Relaxed structures: P63/mmc Pt2B(10-10) on P6/mmm AlB2(0001)

2 cells of Pt2B(10-10) on 8 of AlB2(0001), with [1-210] along [11-20]; the film is strained by +2.2% and +0.2% in the plane and −2.1% along its normal. The learned potential PET-MAD placed the film on the substrate, for up to three pairs of terminations. DFT then relaxed up to 6 Å on each side of the interface, with the rest of the substrate held and the rest of the film rigid, and the same atoms of each slab alone.

The interface (32 Al, 84 B and 40 Pt atoms), relaxed in r2SCAN+rVV10:
156
Lattice="5.9766 0 0 0 10.3518 0 0 0 38.4" pbc="T T F"
B 1.507 0.874 7.215
B 4.496 0.874 7.215
B 0.013 1.737 7.214
B 3.001 1.737 7.214
B 0.013 3.462 7.215
B 3.002 3.462 7.215
B 1.507 4.325 7.214
B 4.495 4.325 7.214
B 1.507 6.05 7.215
B 4.496 6.05 7.215
B 0.013 6.913 7.214
B 3.001 6.913 7.214
B 0.013 8.637 7.215
B 3.002 8.637 7.215
B 1.507 9.501 7.214
B 4.495 9.501 7.214
Al 0.012 0.01 8.72
Al 3 0.01 8.72
Al 1.506 2.598 8.72
Al 4.494 2.598 8.72
Al 0.012 5.186 8.72
Al 3 5.186 8.72
Al 1.506 7.774 8.72
Al 4.494 7.774 8.72
B 1.503 0.863 10.464
B 4.491 0.863 10.464
B 0.008 1.726 10.464
B 2.997 1.726 10.464
B 0.009 3.451 10.464
B 2.997 3.451 10.464
B 1.502 4.314 10.464
B 4.491 4.314 10.464
B 1.503 6.039 10.464
B 4.491 6.039 10.464
B 0.008 6.902 10.464
B 2.997 6.902 10.464
B 0.009 8.627 10.464
B 2.997 8.627 10.464
B 1.502 9.49 10.464
B 4.491 9.49 10.464
Al 0 0 12.064
Al 2.988 0 12.064
Al 1.494 2.588 12.064
Al 4.482 2.588 12.064
Al 0 5.176 12.064
Al 2.988 5.176 12.064
Al 1.494 7.764 12.064
Al 4.482 7.764 12.064
B 1.494 0.863 13.696
B 4.482 0.863 13.696
B 0 1.725 13.696
B 2.988 1.725 13.696
B 0 3.451 13.696
B 2.988 3.451 13.696
B 1.494 4.313 13.696
B 4.482 4.313 13.696
B 1.494 6.039 13.696
B 4.482 6.039 13.696
B 0 6.901 13.696
B 2.988 6.901 13.696
B 0 8.627 13.696
B 2.988 8.627 13.696
B 1.494 9.489 13.696
B 4.482 9.489 13.696
Al 1.494 2.587 15.298
Al 4.482 2.587 15.298
Al 2.988 5.19 15.316
Al 5.976 5.19 15.316
Al 2.988 10.335 15.316
Al 5.976 10.335 15.316
Al 1.493 7.762 15.404
Al 4.482 7.762 15.404
B 1.494 0.854 16.875
B 4.482 0.854 16.875
B -0.001 1.716 16.928
B 2.988 1.716 16.928
B 2.988 3.454 16.928
B 5.976 3.454 16.928
B 1.493 4.316 16.877
B 4.482 4.316 16.877
B 1.494 6.014 16.928
B 4.481 6.014 16.928
B 1.493 9.508 16.927
B 4.482 9.508 16.927
B 2.987 6.871 16.963
B 5.976 6.87 16.963
B 2.988 8.652 16.964
B 5.976 8.651 16.964
Al 1.494 2.583 18.468
Al 4.482 2.583 18.468
Al 2.987 0.112 18.647
Al 5.976 0.112 18.647
Al 0 5.055 18.649
Al 2.988 5.055 18.649
Al 0.003 7.759 18.932
Al 2.991 7.759 18.932
B 1.496 7.759 20.407
B 4.484 7.759 20.406
Pt 1.494 1.152 20.472
Pt 4.482 1.152 20.472
Pt 1.494 4.011 20.473
Pt 4.483 4.011 20.473
Pt 0.002 6.372 21.12
Pt 2.99 6.373 21.12
Pt 0.002 9.143 21.122
Pt 2.99 9.143 21.122
B 0 2.581 21.274
B 2.988 2.581 21.274
Pt 0 1.196 22.938
Pt 2.989 1.196 22.938
Pt 0.001 3.967 22.937
Pt 2.989 3.967 22.937
B 0.001 7.758 22.909
B 2.99 7.758 22.909
B 1.495 2.581 23.717
B 4.483 2.581 23.717
Pt 1.495 6.384 23.677
Pt 4.484 6.384 23.677
Pt 1.496 9.132 23.678
Pt 4.484 9.132 23.678
Pt 1.495 1.188 25.389
Pt 4.484 1.188 25.389
Pt 1.495 3.975 25.384
Pt 4.484 3.975 25.384
B 1.496 7.758 25.377
B 4.484 7.758 25.377
B 0.001 2.582 26.177
B 2.989 2.582 26.177
Pt 0 6.364 26.168
Pt 2.989 6.364 26.168
Pt 0.002 9.151 26.167
Pt 2.991 9.151 26.167
Pt 0 1.219 27.885
Pt 2.988 1.219 27.885
Pt 2.983 3.945 27.885
Pt 5.972 3.945 27.885
B 0.005 7.754 27.926
B 2.993 7.754 27.926
Pt 1.499 6.335 28.554
Pt 4.487 6.335 28.554
Pt 1.496 9.177 28.554
Pt 4.485 9.177 28.554
B 1.491 2.579 28.735
B 4.479 2.579 28.735
Pt 1.494 1.182 30.496
Pt 4.483 1.182 30.496
Pt 1.488 3.943 30.503
Pt 4.477 3.943 30.503
B 2.986 2.559 30.894
B 5.975 2.559 30.894
Pt 0.006 6.35 30.949
Pt 2.995 6.35 30.949
Pt 0.003 9.127 30.947
Pt 2.991 9.127 30.947
B 1.498 7.739 31.234
B 4.487 7.739 31.234

The strained slab of P63/mmc Pt2B(10-10) alone (20 B and 40 Pt atoms), relaxed in r2SCAN+rVV10:
60
Lattice="5.9766 0 0 0 10.3518 0 0 0 24" pbc="T T F"
B 0.007 2.564 6.622
B 2.996 2.564 6.622
Pt 1.503 1.167 6.902
Pt 4.492 1.167 6.902
Pt 1.502 3.962 6.899
Pt 4.49 3.962 6.899
B 1.491 7.74 6.88
B 4.479 7.74 6.88
Pt 2.985 6.379 7.313
Pt 5.973 6.379 7.314
Pt 2.984 9.103 7.307
Pt 5.972 9.103 7.306
B 2.988 7.752 9.073
B 5.976 7.752 9.073
Pt 0.006 1.152 9.245
Pt 2.994 1.152 9.245
Pt 0.005 4.002 9.24
Pt 2.993 4.002 9.241
B 1.499 2.578 9.891
B 4.487 2.578 9.891
Pt 1.494 6.395 9.919
Pt 4.482 6.395 9.919
Pt 1.493 9.113 9.914
Pt 4.481 9.113 9.914
Pt 1.497 1.186 11.614
Pt 4.485 1.186 11.614
Pt 1.497 3.973 11.61
Pt 4.485 3.973 11.61
B 1.497 7.756 11.602
B 4.485 7.756 11.602
B 0.003 2.579 12.402
B 2.991 2.579 12.402
Pt 0.002 6.362 12.393
Pt 2.99 6.362 12.393
Pt 0.004 9.149 12.392
Pt 2.992 9.149 12.392
Pt 0.002 1.217 14.11
Pt 2.99 1.217 14.11
Pt 2.985 3.943 14.11
Pt 5.973 3.943 14.11
B 0.006 7.752 14.151
B 2.994 7.752 14.151
Pt 1.5 6.333 14.779
Pt 4.489 6.333 14.779
Pt 1.498 9.175 14.779
Pt 4.486 9.175 14.779
B 1.493 2.577 14.96
B 4.481 2.577 14.96
Pt 1.496 1.18 16.721
Pt 4.484 1.18 16.721
Pt 1.49 3.942 16.728
Pt 4.478 3.942 16.728
B 0 2.557 17.119
B 2.988 2.557 17.119
Pt 0.008 6.348 17.174
Pt 2.996 6.348 17.174
Pt 0.005 9.125 17.172
Pt 2.993 9.125 17.172
B 1.5 7.737 17.459
B 4.489 7.737 17.459

The interface (32 Al, 84 B and 40 Pt atoms), relaxed in r2SCAN+rVV10:
156
Lattice="5.9766 0 0 0 10.3518 0 0 0 38.4" pbc="T T F"
Al 0.004 0.009 7.217
Al 2.993 0.009 7.217
Al 1.499 2.597 7.217
Al 4.487 2.597 7.217
Al 0.004 5.185 7.217
Al 2.993 5.185 7.217
Al 1.499 7.773 7.217
Al 4.487 7.773 7.217
B 1.501 0.866 8.998
B 4.489 0.866 8.998
B 0.005 1.729 8.999
B 2.993 1.729 8.999
B 0.007 3.454 8.998
B 2.995 3.454 8.998
B 1.499 4.317 8.999
B 4.487 4.317 8.999
B 1.501 6.042 8.998
B 4.489 6.042 8.998
B 0.005 6.905 8.999
B 2.993 6.905 8.999
B 0.007 8.63 8.998
B 2.995 8.63 8.998
B 1.499 9.493 8.999
B 4.487 9.493 8.999
Al 2.987 0.004 10.588
Al 5.975 0.004 10.588
Al 1.493 2.592 10.588
Al 4.481 2.592 10.588
Al 2.987 5.18 10.588
Al 5.975 5.18 10.588
Al 1.493 7.768 10.588
Al 4.481 7.768 10.588
B 1.494 0.863 12.213
B 4.482 0.863 12.213
B 0 1.725 12.213
B 2.988 1.725 12.213
B 0 3.451 12.213
B 2.988 3.451 12.213
B 1.494 4.313 12.213
B 4.482 4.313 12.213
B 1.494 6.039 12.213
B 4.482 6.039 12.213
B 0 6.901 12.213
B 2.988 6.901 12.213
B 0 8.627 12.213
B 2.988 8.627 12.213
B 1.494 9.489 12.213
B 4.482 9.489 12.213
Al 0 0 13.845
Al 2.988 0 13.845
Al 1.494 2.588 13.845
Al 4.482 2.588 13.845
Al 0 5.176 13.845
Al 2.988 5.176 13.845
Al 1.494 7.764 13.845
Al 4.482 7.764 13.845
B 1.488 4.31 15.45
B 4.477 4.31 15.45
B 1.488 0.858 15.456
B 4.476 0.858 15.456
B 2.982 1.723 15.484
B 5.97 1.723 15.484
B 2.983 3.451 15.451
B 5.971 3.451 15.451
B 1.488 6.037 15.45
B 4.476 6.037 15.45
B 2.983 6.896 15.451
B 5.971 6.896 15.451
B 2.982 8.623 15.484
B 5.97 8.623 15.483
B 1.488 9.488 15.454
B 4.476 9.488 15.454
Al 2.944 5.171 17.127
Al 5.932 5.171 17.127
Al 2.97 10.346 17.134
Al 5.959 10.346 17.134
Al 1.468 2.556 17.166
Al 4.457 2.556 17.166
Al 1.469 7.785 17.166
Al 4.457 7.785 17.166
B 1.453 4.301 18.524
B 4.441 4.301 18.524
B 1.453 6.039 18.523
B 4.441 6.04 18.523
B 1.47 0.835 18.594
B 4.458 0.835 18.594
B 2.944 3.438 18.623
B 5.932 3.438 18.623
B 2.944 6.902 18.626
B 5.932 6.902 18.626
B 1.471 9.505 18.584
B 4.459 9.505 18.584
B 2.962 1.707 18.685
B 5.95 1.707 18.685
B 2.962 8.633 18.688
B 5.951 8.633 18.688
B 1.535 10.326 20.211
B 4.524 10.326 20.211
Pt 1.829 3.767 20.586
Pt 4.817 3.767 20.586
Pt 1.829 6.55 20.588
Pt 4.817 6.55 20.588
Pt 0.028 1.341 21.018
Pt 3.017 1.341 21.019
Pt 0.03 8.972 21.028
Pt 3.018 8.972 21.028
B 0.305 5.157 21.297
B 3.293 5.157 21.297
B 0.169 10.333 22.78
B 3.157 10.333 22.78
Pt 0.309 3.736 22.962
Pt 3.298 3.736 22.962
Pt 0.309 6.575 22.962
Pt 3.298 6.575 22.962
Pt 1.665 1.337 23.623
Pt 4.653 1.337 23.623
Pt 1.664 8.976 23.628
Pt 4.652 8.976 23.628
B 1.793 5.155 23.703
B 4.781 5.155 23.703
B 1.753 10.334 25.344
B 4.742 10.334 25.344
Pt 1.753 3.765 25.356
Pt 4.741 3.765 25.356
Pt 1.753 6.551 25.352
Pt 4.741 6.551 25.352
Pt 0.26 1.376 26.134
Pt 3.248 1.376 26.134
B 0.259 5.158 26.144
B 3.247 5.158 26.144
Pt 0.258 8.94 26.135
Pt 3.247 8.94 26.135
Pt 0.258 3.796 27.852
Pt 3.246 3.796 27.852
Pt 0.253 6.522 27.852
Pt 3.241 6.522 27.852
B 0.262 10.331 27.893
B 3.251 10.331 27.893
Pt 1.754 1.401 28.521
Pt 4.742 1.401 28.521
Pt 1.756 8.912 28.521
Pt 4.745 8.912 28.521
B 1.749 5.155 28.703
B 4.737 5.155 28.703
Pt 1.752 3.758 30.463
Pt 4.74 3.758 30.463
Pt 1.746 6.52 30.47
Pt 4.734 6.52 30.47
Pt 0.261 1.351 30.914
Pt 3.249 1.351 30.914
B 0.256 5.136 30.861
B 3.244 5.136 30.861
Pt 0.264 8.926 30.917
Pt 3.252 8.926 30.917
B 1.756 10.315 31.202
B 4.745 10.315 31.202
